Relaxed point defects in Ga3O3N (Ima2)

Each is one defect in a periodic cell, named by the atoms that it adds and removes. Nearby atoms may have rearranged, and its site needn't be the most stable one. Unless it was free, the lattice is the bulk crystal's, which may come from another functional.

One O vacancy (Ga36N12O35, charge +2), loosely relaxed in r2SCAN:
83
Lattice="0 8.252 -5.9083 8.8398 4.126 -2.9541 -2.9466 -4.126 -8.8624" pbc="T T T"
Ga 5.893 8.251 -14.877
O 5.998 6.206 -14.775
Ga 4.856 4.772 -14.724
O 4.381 8.334 -13.398
N -1.468 4.021 -13.164
N 1.496 4.304 -13.207
Ga 1.278 6.199 -13.194
N 4.428 4.004 -13.147
Ga 0 4.106 -11.915
Ga 5.904 4.118 -11.883
Ga 2.945 4.155 -11.923
Ga 1.495 0.931 -11.765
O -0.03 2.083 -11.805
O 3.005 2.095 -11.802
O 5.824 2.073 -11.803
O 0.005 6.158 -11.767
O 2.854 6.175 -11.839
O 5.962 6.151 -11.817
Ga 4.416 7.285 -11.769
Ga 7.37 9.207 -11.763
Ga -1.444 2.04 -10.353
Ga 4.428 2.029 -10.378
O -1.48 4.017 -10.423
O 4.417 4.034 -10.429
O 1.463 4.233 -10.445
Ga 7.36 6.233 -10.368
Ga 1.457 6.219 -10.336
N 1.481 -0.156 -10.182
N -1.492 0.104 -10.238
N 4.384 0.067 -10.182
N 7.366 8.153 -10.222
N 4.418 8.347 -10.226
Ga -0.032 0.002 -8.972
Ga 2.908 0.176 -8.95
Ga 2.937 8.224 -9.013
Ga 5.891 8.257 -8.988
O 0.062 -2.032 -8.864
O -0.051 2.022 -8.858
O 5.804 2.026 -8.866
O 3.004 2.086 -8.868
O 2.883 6.219 -8.86
O 5.96 6.225 -8.853
Ga -1.489 -3.202 -8.811
Ga 1.455 3.211 -8.81
Ga 4.421 5.083 -8.802
O 0.068 6.215 -8.847
O 5.808 10.279 -8.821
Ga 7.362 11.399 -8.792
O 1.504 -0.14 -7.491
O -1.466 0.091 -7.468
O 7.41 8.13 -7.487
O 1.491 8.159 -7.483
Ga 4.436 2.118 -7.411
Ga 7.365 6.123 -7.434
Ga 1.475 6.164 -7.407
O 4.462 8.417 -7.445
N 4.43 4.032 -7.26
N 1.485 4.245 -7.267
N 7.359 4.224 -7.248
Ga 0.013 4.121 -6.051
Ga 2.955 4.131 -6.028
Ga 5.891 4.135 -6.007
O -0.06 2.077 -5.919
O 3.015 2.087 -5.924
O 5.827 2.082 -5.912
O 0.073 6.164 -5.896
O 2.903 6.175 -5.901
O 5.966 6.177 -5.895
Ga 4.439 7.318 -5.859
Ga -1.521 -0.942 -5.831
Ga 1.482 0.963 -5.839
Ga 4.429 2.009 -4.502
O 4.423 4.006 -4.505
O 1.464 4.231 -4.513
O 7.366 4.214 -4.498
Ga 1.506 6.23 -4.481
Ga 7.351 6.189 -4.441
N 1.456 -0.111 -4.322
Ga -0.005 -0.006 -3.062
O 2.978 2.022 -3.004
O -0.081 2.059 -2.947
Ga 1.483 3.158 -2.916
Ga 4.265 2.101 -1.616

One O vacancy (Ga36N12O35, charge +1, atomic moments summing to 0.6 μB), loosely relaxed in r2SCAN:
83
Lattice="0 8.252 -5.9083 8.8398 4.126 -2.9541 -2.9466 -4.126 -8.8624" pbc="T T T"
Ga 5.903 8.238 -14.879
O 5.993 6.21 -14.769
Ga 4.461 5.059 -14.73
O 4.399 8.337 -13.386
N -1.461 4.018 -13.17
N 4.424 4.02 -13.17
N 1.493 4.273 -13.194
Ga 1.354 6.178 -13.234
Ga 0.004 4.109 -11.917
Ga 2.956 4.137 -11.924
Ga 5.899 4.128 -11.923
Ga 1.495 0.932 -11.761
O -0.032 2.082 -11.807
O 3.014 2.087 -11.807
O 5.826 2.08 -11.81
O 0.035 6.159 -11.79
O 2.867 6.169 -11.825
O 5.966 6.157 -11.812
Ga 4.423 7.287 -11.76
Ga 7.373 9.201 -11.761
Ga -1.46 2.023 -10.367
Ga 4.433 2.025 -10.378
O -1.467 4.017 -10.422
O 4.426 4.025 -10.425
O 1.473 4.227 -10.435
Ga 1.466 6.215 -10.346
N 1.491 -0.149 -10.186
N -1.467 0.097 -10.222
N 4.405 0.075 -10.196
N 7.372 8.148 -10.221
N 4.422 8.349 -10.216
Ga -0.015 0.001 -8.966
Ga 2.935 0.106 -8.952
Ga 2.938 8.235 -8.995
Ga 5.903 8.252 -8.975
O 0.071 -2.039 -8.858
O -0.049 2.024 -8.857
O 5.819 2.023 -8.863
O 3.012 2.055 -8.863
O 0.069 6.213 -8.852
O 2.885 6.214 -8.857
O 5.962 6.216 -8.858
Ga -1.484 -3.194 -8.811
Ga 1.467 3.193 -8.807
Ga 4.426 5.078 -8.804
O 5.812 10.282 -8.834
Ga 7.363 11.406 -8.802
O 1.503 -0.133 -7.481
O -1.462 0.093 -7.468
O 7.384 8.132 -7.485
O 1.487 8.152 -7.477
O 4.437 8.392 -7.453
Ga -1.47 2.1 -7.414
Ga 4.438 2.107 -7.413
Ga 7.371 6.142 -7.421
Ga 1.478 6.155 -7.41
N 4.426 4.024 -7.261
N 1.48 4.235 -7.264
N 7.362 4.226 -7.256
Ga 0.008 4.124 -6.025
Ga 2.952 4.127 -6.023
Ga 5.896 4.129 -6.011
O -0.056 2.078 -5.914
O 3.019 2.083 -5.917
O 5.831 2.08 -5.908
O 0.072 6.165 -5.903
O 2.897 6.168 -5.903
O 5.957 6.164 -5.901
Ga 4.432 7.307 -5.858
Ga -1.502 -0.946 -5.842
Ga 1.482 0.959 -5.839
Ga 4.426 2.014 -4.484
O 4.427 4.008 -4.506
O 1.48 4.226 -4.524
O 7.366 4.217 -4.505
Ga 1.49 6.221 -4.47
Ga 7.363 6.216 -4.467
N 1.464 -0.114 -4.318
Ga -0.004 -0.005 -3.063
O 2.979 2.035 -2.981
O -0.072 2.029 -2.949
Ga 1.444 3.182 -2.913
Ga 4.306 2.094 -1.584

One N vacancy (Ga36N11O36, charge +3), loosely relaxed in r2SCAN:
83
Lattice="0 8.252 -5.9083 8.8398 4.126 -2.9541 -2.9466 -4.126 -8.8624" pbc="T T T"
Ga 5.865 8.24 -14.926
O 2.874 6.218 -14.791
O 5.963 6.218 -14.757
Ga 4.413 5.116 -14.714
O 4.413 8.357 -13.381
Ga -1.454 2.122 -13.295
Ga 1.48 6.15 -13.334
N -1.475 4.03 -13.178
N 4.42 4.029 -13.207
N 1.483 4.236 -13.169
Ga 7.365 9.577 -12.28
Ga 0.02 4.117 -11.95
Ga 5.882 4.086 -11.962
Ga 2.954 4.127 -11.938
Ga 1.478 0.968 -11.768
O -0.068 2.104 -11.786
O 3.012 2.101 -11.835
O 5.815 2.079 -11.834
O 0.063 6.141 -11.773
O 2.908 6.173 -11.823
Ga 4.444 7.311 -11.774
O 6.031 6.218 -11.741
Ga 1.458 -2.002 -10.354
Ga -1.47 2.021 -10.358
Ga 4.406 2.023 -10.392
O -1.477 4.029 -10.442
O 4.444 4.029 -10.45
O 1.476 4.238 -10.412
Ga 1.527 6.235 -10.394
N 1.47 -0.086 -10.229
N -1.469 0.11 -10.2
N 4.401 0.107 -10.239
N 4.521 8.347 -10.201
Ga 0.009 -0.032 -8.988
Ga 2.941 0.007 -8.986
Ga 2.938 8.254 -8.972
O 0.069 -2.042 -8.862
O 2.983 2.052 -8.872
O 0.083 6.231 -8.856
O 2.879 6.221 -8.85
O 6.022 6.256 -8.911
O 5.859 10.23 -8.862
Ga -1.477 -3.17 -8.813
O 5.823 2.013 -8.829
O -0.143 2.096 -8.778
Ga 1.445 3.186 -8.813
Ga 4.403 5.068 -8.846
Ga 7.362 11.434 -8.825
Ga 5.746 8.228 -8.748
O 7.365 8.161 -7.604
O 1.451 -0.1 -7.483
O -1.476 -0.015 -7.482
O 1.458 8.142 -7.476
Ga -1.478 1.852 -7.379
Ga 4.362 2.109 -7.449
Ga 7.368 6.114 -7.397
Ga 1.467 6.16 -7.39
O 4.371 8.342 -7.425
N 4.398 4.04 -7.288
N 7.365 4.184 -7.263
N 1.369 4.223 -7.238
O -0.131 2.131 -5.955
Ga 2.955 4.13 -6.016
Ga 5.861 4.165 -6.017
Ga -1.478 -0.991 -5.867
Ga 1.49 0.945 -5.885
O 3.012 2.097 -5.898
O 5.803 2.107 -5.912
O 0.028 6.105 -5.896
O 2.861 6.142 -5.894
O 5.962 6.181 -5.947
Ga 0.143 4.106 -5.788
Ga 4.398 7.283 -5.813
O 4.431 4.022 -4.522
O 1.517 4.222 -4.458
O 7.359 4.225 -4.54
Ga 7.356 6.221 -4.465
Ga 4.425 2.034 -4.442
N 1.489 -0.085 -4.328
Ga 0.024 0.036 -3.057
O -0.07 2.055 -2.986
O 3.032 2.017 -2.948
Ga 1.496 3.154 -2.853

One N vacancy (Ga36N11O36, charge +1), loosely relaxed in r2SCAN:
83
Lattice="0 8.252 -5.9083 8.8398 4.126 -2.9541 -2.9466 -4.126 -8.8624" pbc="T T T"
Ga 5.892 8.258 -14.878
O 2.873 6.218 -14.783
O 5.955 6.213 -14.781
Ga 4.414 5.102 -14.729
O 4.408 8.352 -13.383
Ga -1.463 2.113 -13.322
Ga 1.47 6.152 -13.329
N -1.477 4.028 -13.172
N 4.421 4.036 -13.197
N 1.467 4.231 -13.176
Ga -0.002 4.131 -11.921
Ga 2.945 4.13 -11.942
Ga 5.892 4.117 -11.939
Ga 1.478 0.961 -11.771
O -0.064 2.091 -11.817
O 3.017 2.097 -11.827
O 5.825 2.093 -11.827
O 0.07 6.16 -11.818
O 2.882 6.169 -11.816
O 5.981 6.188 -11.782
Ga 4.416 7.302 -11.775
Ga 7.364 9.102 -11.626
Ga 1.46 -2.01 -10.371
Ga -1.472 2.032 -10.384
Ga 4.42 2.027 -10.381
O -1.477 4.006 -10.409
O 4.43 4.033 -10.444
O 1.481 4.226 -10.427
Ga 1.459 6.221 -10.372
N 1.471 -0.089 -10.225
N -1.472 0.115 -10.216
N 4.418 0.107 -10.222
N 4.462 8.351 -10.219
Ga -0.001 -0.006 -8.977
Ga 2.945 0.01 -8.982
Ga 2.939 8.257 -8.981
O 0.064 -2.035 -8.866
O 3.01 2.048 -8.864
O 5.819 2.035 -8.865
O 2.885 6.22 -8.862
O 5.994 6.261 -8.907
Ga 5.837 8.255 -8.897
O 5.848 10.265 -8.867
Ga -1.477 -3.169 -8.807
O -0.092 2.066 -8.824
Ga 1.475 3.179 -8.82
Ga 4.417 5.077 -8.834
O 0.061 6.207 -8.844
Ga 7.366 11.444 -8.814
O 7.364 8.171 -7.576
O 1.462 -0.094 -7.479
O -1.475 0.08 -7.467
O 1.469 8.156 -7.473
O 4.415 8.353 -7.467
Ga -1.477 2.043 -7.419
Ga 4.431 2.099 -7.422
Ga 7.366 6.139 -7.414
Ga 1.463 6.162 -7.427
N 4.42 4.034 -7.279
N 1.424 4.228 -7.264
N 7.364 4.232 -7.279
O -0.105 2.136 -5.952
Ga 2.95 4.129 -6.031
Ga 5.897 4.116 -6.024
Ga 1.474 0.952 -5.873
O 3.005 2.094 -5.91
O 5.826 2.08 -5.891
Ga 0.049 4.131 -5.943
O 0.039 6.136 -5.912
O 2.867 6.155 -5.915
O 5.965 6.18 -5.935
Ga -1.475 -0.98 -5.846
Ga 4.408 7.293 -5.845
Ga 4.424 2.033 -4.475
O 4.422 4.029 -4.524
O 1.472 4.227 -4.512
O 7.365 4.237 -4.526
Ga 7.365 6.233 -4.473
N 1.47 -0.097 -4.319
Ga -0.01 -0.009 -3.069
O 3.02 2.035 -2.959
O -0.071 2.054 -2.978
Ga 1.48 3.173 -2.888

One N vacancy (Ga36N11O36, charge +2, atomic moments summing to 0.6 μB), loosely relaxed in r2SCAN:
83
Lattice="0 8.252 -5.9083 8.8398 4.126 -2.9541 -2.9466 -4.126 -8.8624" pbc="T T T"
Ga 5.878 8.255 -14.896
O 2.871 6.218 -14.791
O 5.959 6.216 -14.772
Ga 4.412 5.114 -14.723
O 4.41 8.352 -13.383
Ga -1.458 2.122 -13.309
Ga 1.474 6.151 -13.333
N -1.477 4.033 -13.172
N 4.42 4.037 -13.205
N 1.473 4.233 -13.174
Ga 5.886 4.1 -11.951
Ga 0.008 4.132 -11.93
Ga 2.948 4.13 -11.941
Ga 1.479 0.968 -11.773
O -0.065 2.1 -11.804
O 3.016 2.101 -11.831
O 5.818 2.087 -11.835
O 0.08 6.155 -11.809
O 2.896 6.172 -11.822
O 6.011 6.201 -11.757
Ga 4.431 7.302 -11.778
Ga 7.365 9.252 -11.831
O 4.435 4.036 -10.45
Ga 1.456 -2.002 -10.366
Ga -1.47 2.028 -10.376
Ga 4.416 2.027 -10.386
O -1.479 4.018 -10.423
O 1.478 4.231 -10.421
Ga 1.488 6.228 -10.388
N 1.469 -0.084 -10.23
N -1.471 0.114 -10.207
N 4.41 0.107 -10.23
N 4.493 8.35 -10.216
Ga 0.003 -0.019 -8.981
Ga 2.942 0.01 -8.984
Ga 2.936 8.258 -8.976
O 0.067 -2.039 -8.869
O 2.997 2.049 -8.869
O 5.81 2.029 -8.858
O 0.072 6.224 -8.86
O 2.884 6.223 -8.859
O 6.009 6.266 -8.916
O 5.853 10.247 -8.869
Ga -1.478 -3.167 -8.81
O -0.12 2.08 -8.797
Ga 1.463 3.177 -8.821
Ga 4.411 5.073 -8.842
Ga 5.781 8.243 -8.814
Ga 7.364 11.441 -8.819
O 7.364 8.17 -7.597
O 1.459 -0.094 -7.486
O -1.475 0.016 -7.468
O 1.462 8.153 -7.477
Ga -1.476 1.915 -7.392
Ga 4.404 2.102 -7.438
Ga 7.366 6.134 -7.404
Ga 1.463 6.165 -7.416
O 4.39 8.348 -7.448
N 4.41 4.038 -7.283
N 1.394 4.227 -7.258
N 7.365 4.227 -7.278
O -0.118 2.142 -5.959
Ga 2.955 4.132 -6.021
Ga 5.889 4.137 -6.023
Ga 1.481 0.949 -5.883
O 3.007 2.098 -5.907
O 5.817 2.097 -5.909
Ga 0.108 4.122 -5.855
O 0.034 6.122 -5.908
O 2.859 6.149 -5.907
O 5.963 6.184 -5.941
Ga -1.474 -1.004 -5.835
Ga 4.4 7.286 -5.828
Ga 4.426 2.036 -4.467
O 4.427 4.029 -4.526
O 1.498 4.224 -4.484
O 7.362 4.232 -4.534
Ga 7.359 6.231 -4.47
N 1.479 -0.088 -4.326
Ga 0.001 0.012 -3.066
O 3.028 2.027 -2.958
O -0.072 2.059 -2.982
Ga 1.488 3.16 -2.866

One Ga vacancy (Ga35N12O36, charge -3), loosely relaxed in r2SCAN:
83
Lattice="0 8.252 -5.9083 8.8398 4.126 -2.9541 -2.9466 -4.126 -8.8624" pbc="T T T"
Ga 5.889 8.239 -14.889
O 2.894 6.208 -14.753
O 5.961 6.224 -14.774
Ga 4.446 5.054 -14.711
O 4.402 8.371 -13.396
Ga -1.489 2.086 -13.302
Ga 1.466 6.153 -13.331
N -1.472 4.029 -13.178
N 1.478 4.225 -13.179
N 4.438 4.017 -13.146
Ga 0 4.117 -11.931
Ga 2.954 4.128 -11.931
O 5.853 6.174 -11.938
O -0.075 2.105 -11.821
O 2.996 2.085 -11.798
O 5.801 2.059 -11.826
Ga 5.926 4.22 -11.848
O 0.078 6.15 -11.806
O 2.863 6.163 -11.814
Ga 4.426 7.294 -11.782
Ga 7.365 9.225 -11.756
Ga 1.442 0.955 -11.722
Ga 4.428 2.019 -10.384
O 4.395 4.025 -10.399
O -1.477 4.073 -10.449
O 1.488 4.243 -10.438
Ga 1.476 6.232 -10.371
N 1.448 -0.116 -10.188
N -1.478 0.133 -10.215
N 4.412 0.087 -10.232
Ga -1.478 2.086 -10.215
N 7.366 8.286 -10.238
N 4.388 8.361 -10.243
Ga 5.927 8.134 -9.102
Ga 2.938 -0.004 -8.979
O 0.041 2.044 -8.993
Ga 2.954 8.256 -8.963
O 0.082 -2.06 -8.866
Ga -0.041 0.086 -8.894
O 3.033 2.034 -8.866
O 5.811 2.023 -8.855
O 0.084 6.238 -8.878
O 2.859 6.22 -8.85
Ga -1.475 -3.153 -8.802
Ga 1.466 3.164 -8.824
Ga 4.409 5.093 -8.783
O 5.789 10.299 -8.847
Ga 7.361 11.379 -8.818
O 5.823 6.26 -8.693
Ga 7.368 6.132 -7.557
O -1.478 -0.134 -7.534
O 7.372 8.142 -7.456
O 1.468 8.158 -7.465
O 4.381 8.366 -7.467
O 1.499 -0.101 -7.443
Ga 4.416 2.108 -7.418
Ga 1.451 6.152 -7.402
N 1.503 4.231 -7.286
N 7.364 4.214 -7.284
N 4.408 4.024 -7.249
Ga -0.035 4.006 -6.145
Ga 2.936 4.129 -6.001
Ga 5.896 4.146 -6.03
Ga -1.475 -0.952 -5.896
O 3.033 2.095 -5.9
O 5.807 2.114 -5.922
O 0.095 6.174 -5.898
O 2.887 6.172 -5.904
O 5.963 6.151 -5.869
Ga 4.435 7.3 -5.872
Ga 1.482 0.971 -5.83
O 0.06 2.128 -5.753
O 4.42 4.035 -4.496
O 1.511 4.239 -4.51
O 7.362 4.208 -4.522
Ga 7.389 6.234 -4.471
Ga 4.437 2.029 -4.45
N 1.484 -0.106 -4.303
Ga -0.001 0.018 -3.083
O 2.994 2.045 -2.957
O -0.059 2.025 -2.927
Ga 1.459 3.205 -2.883
Ga 4.405 2.095 -1.502

One Ga vacancy (Ga35N12O36, charge -2, atomic moments summing to 0.7 μB), loosely relaxed in r2SCAN:
83
Lattice="0 8.252 -5.9083 8.8398 4.126 -2.9541 -2.9466 -4.126 -8.8624" pbc="T T T"
Ga 5.881 8.24 -14.896
O 2.891 6.208 -14.769
O 5.959 6.223 -14.78
Ga 4.44 5.061 -14.718
O 4.404 8.37 -13.394
Ga -1.494 2.083 -13.304
Ga 4.447 2.119 -13.33
Ga 1.464 6.155 -13.337
N -1.482 4.019 -13.189
N 1.482 4.226 -13.185
N 4.446 4.034 -13.149
Ga 0.004 4.113 -11.949
Ga 2.957 4.131 -11.934
O 5.897 6.219 -11.898
O -0.077 2.104 -11.822
O 2.998 2.091 -11.805
O 5.801 2.066 -11.827
Ga 5.93 4.236 -11.837
O 0.075 6.142 -11.808
O 2.865 6.166 -11.821
Ga 4.421 7.292 -11.785
Ga 7.365 9.244 -11.847
Ga 1.448 0.96 -11.727
O -1.476 4.063 -10.455
Ga 1.454 -2.024 -10.361
Ga 4.428 2.027 -10.386
O 4.4 4.032 -10.403
O 1.486 4.243 -10.441
Ga 1.479 6.226 -10.381
N 1.448 -0.108 -10.191
N -1.475 0.134 -10.206
N 4.406 0.096 -10.231
Ga -1.474 2.072 -10.236
N 7.366 8.334 -10.212
N 4.399 8.355 -10.235
Ga 2.936 0.001 -8.975
O 0.01 2.081 -8.96
Ga 5.863 8.132 -9.008
Ga 2.942 8.252 -8.968
O 0.082 -2.06 -8.87
Ga -0.04 0.098 -8.883
O 3.031 2.039 -8.868
O 5.812 2.018 -8.852
O 0.069 6.222 -8.866
O 2.859 6.214 -8.851
O 5.824 10.262 -8.865
Ga -1.478 -3.147 -8.806
Ga 1.475 3.167 -8.83
Ga 4.416 5.091 -8.79
Ga 7.359 11.406 -8.813
O 5.848 6.255 -8.719
O -1.477 -0.125 -7.529
Ga 7.366 6.111 -7.545
O 1.462 8.147 -7.465
O 7.373 8.145 -7.489
O 4.388 8.361 -7.468
O 1.496 -0.098 -7.449
Ga 4.414 2.106 -7.424
Ga 1.458 6.147 -7.403
N 1.492 4.226 -7.278
N 7.365 4.2 -7.276
N 4.416 4.023 -7.25
Ga 0.03 3.99 -6.055
Ga 2.947 4.129 -6.006
Ga 5.899 4.147 -6.02
Ga -1.475 -0.955 -5.899
O 3.031 2.092 -5.9
O 5.821 2.098 -5.909
O 0.049 6.13 -5.921
O 2.88 6.165 -5.902
O 5.97 6.158 -5.879
Ga 4.432 7.293 -5.865
Ga 1.478 0.965 -5.837
O 0.036 2.116 -5.777
Ga 4.426 2.024 -4.451
O 4.428 4.026 -4.496
O 1.504 4.232 -4.505
O 7.362 4.212 -4.52
N 1.476 -0.111 -4.305
Ga -0.002 0.018 -3.075
O 3 2.041 -2.953
O -0.061 2.03 -2.935
Ga 1.462 3.198 -2.865

One interstitial O atom (Ga36N12O37, charge -2), loosely relaxed in r2SCAN:
85
Lattice="0 8.252 -5.9083 8.8398 4.126 -2.9541 -2.9466 -4.126 -8.8624" pbc="T T T"
Ga 5.815 8.219 -14.851
O 2.889 6.202 -14.791
O 5.947 6.168 -14.805
Ga 4.427 5.062 -14.721
Ga -1.479 2.085 -13.274
Ga 1.539 6.171 -13.309
N 4.463 3.996 -13.184
N 1.517 4.233 -13.162
N -1.472 4.028 -13.068
O 6.261 7.969 -13
O -0.051 2.037 -11.857
Ga 0.075 4.104 -11.923
Ga 5.936 4.091 -11.903
Ga 3.046 4.199 -11.938
O 2.998 6.249 -11.907
Ga 4.618 7.407 -11.897
Ga 7.397 9.091 -11.853
Ga 1.484 0.941 -11.774
O 3.029 2.075 -11.834
O 5.849 2.052 -11.808
O 0.118 6.139 -11.778
O 5.949 5.996 -11.623
Ga 4.396 2.043 -10.355
O 4.575 3.976 -10.407
O 2.015 4.407 -10.376
Ga 1.595 6.256 -10.39
N 4.458 8.375 -10.256
N 1.455 -0.118 -10.231
N -1.459 0.148 -10.214
N 4.397 0.113 -10.215
Ga -1.442 2.147 -10.241
N 7.389 8.127 -10.215
O -0.274 3.861 -10.066
Ga 2.872 0.083 -8.985
Ga 5.916 8.244 -9.005
Ga 2.994 8.276 -8.996
O 0.081 -2.072 -8.853
Ga -0.014 -0.039 -8.944
O 2.929 2.119 -8.945
Ga 1.327 3.294 -8.945
O 5.848 10.295 -8.86
Ga -1.455 -3.199 -8.753
O 5.82 2.008 -8.818
Ga 4.424 5.073 -8.846
O 5.976 6.213 -8.812
O 0.087 6.259 -8.847
O 2.959 6.302 -8.791
Ga 7.377 11.432 -8.807
O -0.031 1.879 -8.682
O 1.386 -0.136 -7.456
O 3.998 0.253 -7.474
O 7.373 8.142 -7.465
O 4.45 8.361 -7.471
O -1.446 0 -7.421
Ga -1.456 2.039 -7.353
Ga 4.341 2.131 -7.445
Ga 1.479 6.174 -7.427
Ga 7.385 6.152 -7.397
O 1.494 8.169 -7.436
N 4.413 4.043 -7.277
N 7.385 4.225 -7.26
N 1.466 4.257 -7.298
Ga 0.014 4.125 -6.042
Ga 2.93 4.144 -6.045
Ga 5.901 4.102 -6.04
Ga 1.495 0.946 -5.879
O -0.048 2.087 -5.856
O 5.841 2.123 -5.908
O 2.977 2.153 -5.865
O 0.082 6.187 -5.887
O 2.881 6.186 -5.879
O 5.969 6.154 -5.898
Ga 4.437 7.302 -5.856
Ga -1.455 -1.005 -5.822
Ga 4.449 2.036 -4.49
O 4.436 4.033 -4.529
O 1.47 4.22 -4.526
O 7.378 4.225 -4.512
Ga 7.378 6.203 -4.448
N 1.509 -0.086 -4.312
Ga 0.024 -0.018 -3.071
O -0.041 2.029 -2.936
O 3.029 2.044 -2.944
Ga 1.489 3.202 -2.884
Ga 4.449 2.094 -1.506

One interstitial N atom (Ga36N13O36, charge +1), loosely relaxed in r2SCAN:
85
Lattice="0 8.252 -5.9083 8.8398 4.126 -2.9541 -2.9466 -4.126 -8.8624" pbc="T T T"
Ga 5.887 8.21 -14.853
O 2.878 6.231 -14.776
Ga 4.392 5.059 -14.68
O 5.941 6.194 -14.727
N 1.465 4.313 -13.764
O 4.406 8.335 -13.379
Ga -1.457 2.103 -13.283
Ga 4.402 2.098 -13.288
Ga 1.473 6.25 -13.33
N -1.398 4.025 -13.091
N 4.344 4.022 -13.096
N 1.482 3.451 -12.845
Ga 5.898 4.085 -11.9
Ga 1.474 1.003 -11.774
O 5.848 2.066 -11.782
O 0.116 6.087 -11.817
O 2.829 6.088 -11.816
O 5.935 6.127 -11.771
Ga 4.407 7.279 -11.782
O -0.14 2.063 -11.699
O 3.092 2.051 -11.708
Ga 3.025 4.101 -11.658
Ga 7.35 9.223 -11.697
Ga -0.086 4.106 -11.647
O 4.469 3.998 -10.351
Ga -1.543 1.984 -10.313
Ga 4.489 1.977 -10.325
O -1.522 4.011 -10.331
O 1.471 4.238 -10.308
Ga 1.468 6.242 -10.326
N 4.407 8.36 -10.281
N 1.473 -0.083 -10.225
N -1.502 0.072 -10.194
N 4.448 0.068 -10.202
N 7.377 8.14 -10.189
Ga -0.005 0.007 -8.986
Ga 2.952 0.012 -8.991
Ga 2.949 8.272 -9.018
Ga 5.879 8.257 -9.025
O 0.067 -2.021 -8.869
O 5.827 10.296 -8.88
Ga -1.444 -3.195 -8.771
O -0.083 2.018 -8.822
O 3.026 2.03 -8.829
O 5.848 2.005 -8.82
Ga 4.435 5.071 -8.779
O 0.055 6.222 -8.84
O 2.895 6.22 -8.841
O 5.953 6.221 -8.83
Ga 7.365 11.422 -8.804
Ga 1.465 3.129 -8.714
O 4.422 8.371 -7.644
O 1.475 -0.068 -7.456
O -1.462 0.08 -7.442
Ga -1.469 2.085 -7.382
Ga 4.417 2.093 -7.393
Ga 1.449 6.142 -7.403
Ga 7.394 6.142 -7.408
O 1.48 8.148 -7.446
O 7.37 8.149 -7.434
N 7.387 4.21 -7.261
N 4.421 4.03 -7.239
N 1.458 4.225 -7.222
Ga 4.421 7.107 -6.264
Ga -0.009 4.141 -5.967
Ga 2.938 4.117 -5.997
Ga 5.912 4.108 -6.015
O -0.062 2.093 -5.88
O 3.007 2.099 -5.897
O 5.824 2.098 -5.891
O 2.862 6.149 -5.932
O 5.981 6.14 -5.941
O 0.078 6.179 -5.871
Ga -1.457 -0.977 -5.839
Ga 1.475 0.97 -5.835
Ga 4.413 2.044 -4.463
O 4.417 4.051 -4.509
O 1.477 4.241 -4.488
O 7.361 4.233 -4.507
N 1.46 -0.101 -4.305
Ga 0.002 0.014 -3.031
O 3.008 2.048 -2.967
O -0.079 2.043 -2.918
Ga 1.471 3.172 -2.888
Ga 4.422 2.123 -1.533

One interstitial N atom (Ga36N13O36, charge +3), loosely relaxed in r2SCAN:
85
Lattice="0 8.252 -5.9083 8.8398 4.126 -2.9541 -2.9466 -4.126 -8.8624" pbc="T T T"
Ga 5.85 8.222 -14.848
Ga 4.387 5.051 -14.695
O 2.821 6.179 -14.685
O 5.937 6.205 -14.735
N 1.462 3.043 -13.43
N 1.46 4.171 -13.429
O 4.397 8.359 -13.381
Ga -1.489 2.103 -13.283
Ga 4.434 2.09 -13.289
Ga 1.476 6.388 -13.263
N -1.417 4.034 -13.096
N 4.357 4.019 -13.119
Ga 5.938 4.084 -11.94
O 5.853 2.068 -11.793
O 0.117 6.122 -11.844
O 2.838 6.12 -11.837
O 5.939 6.13 -11.783
Ga 4.441 7.323 -11.771
Ga 1.467 0.953 -11.729
O -0.076 2.141 -11.743
O 3.018 2.128 -11.748
Ga 3.119 4.168 -11.676
Ga 7.33 9.233 -11.687
Ga -0.196 4.181 -11.627
O 1.478 4.217 -10.524
Ga 4.475 1.962 -10.357
O 4.504 3.978 -10.401
Ga 1.475 -2.043 -10.32
Ga -1.525 1.986 -10.343
O -1.556 4.032 -10.327
Ga 1.474 6.26 -10.342
N 1.481 -0.105 -10.186
N -1.467 0.076 -10.218
N 4.424 0.07 -10.203
N 7.351 8.146 -10.188
N 4.413 8.371 -10.241
Ga 0 0.024 -8.98
Ga 2.953 0.033 -8.965
Ga 2.952 8.268 -8.982
Ga 5.879 8.259 -8.975
O -0.087 2.043 -8.868
Ga 4.444 5.013 -8.89
O 0.063 6.194 -8.882
O 2.906 6.18 -8.861
Ga -1.439 -3.211 -8.784
O 0.122 -2.07 -8.779
O 3.058 2.09 -8.84
O 5.821 2.051 -8.812
Ga 1.461 3.138 -8.781
O 5.914 6.221 -8.778
O 5.809 10.272 -8.812
Ga 7.35 11.403 -8.79
O -1.459 0.106 -7.462
O 1.466 8.136 -7.461
O 4.407 8.246 -7.516
O 1.482 0.019 -7.448
Ga -1.459 2.108 -7.411
Ga 4.421 2.141 -7.388
Ga 1.393 6.132 -7.41
Ga 7.449 6.136 -7.402
O 7.375 8.15 -7.445
N 1.439 4.21 -7.268
N 7.405 4.202 -7.256
N 4.426 4.223 -7.193
Ga 4.437 6.51 -6.777
Ga -0.024 4.139 -5.986
Ga 2.883 4.103 -5.976
Ga 5.965 4.088 -5.968
O 2.789 6.141 -5.964
Ga -1.471 -0.937 -5.853
O -0.065 2.106 -5.891
O 3.038 2.132 -5.906
O 5.798 2.118 -5.898
O 6.061 6.122 -5.943
O 0.061 6.168 -5.874
Ga 1.487 1.014 -5.813
O 4.418 4.046 -4.488
O 1.483 4.233 -4.494
O 7.365 4.218 -4.488
Ga 4.414 2.052 -4.421
N 1.483 -0.09 -4.308
Ga 0.025 0.016 -3.037
O -0.054 2.037 -2.915
O 3.028 2.023 -2.906
Ga 1.488 3.155 -2.892
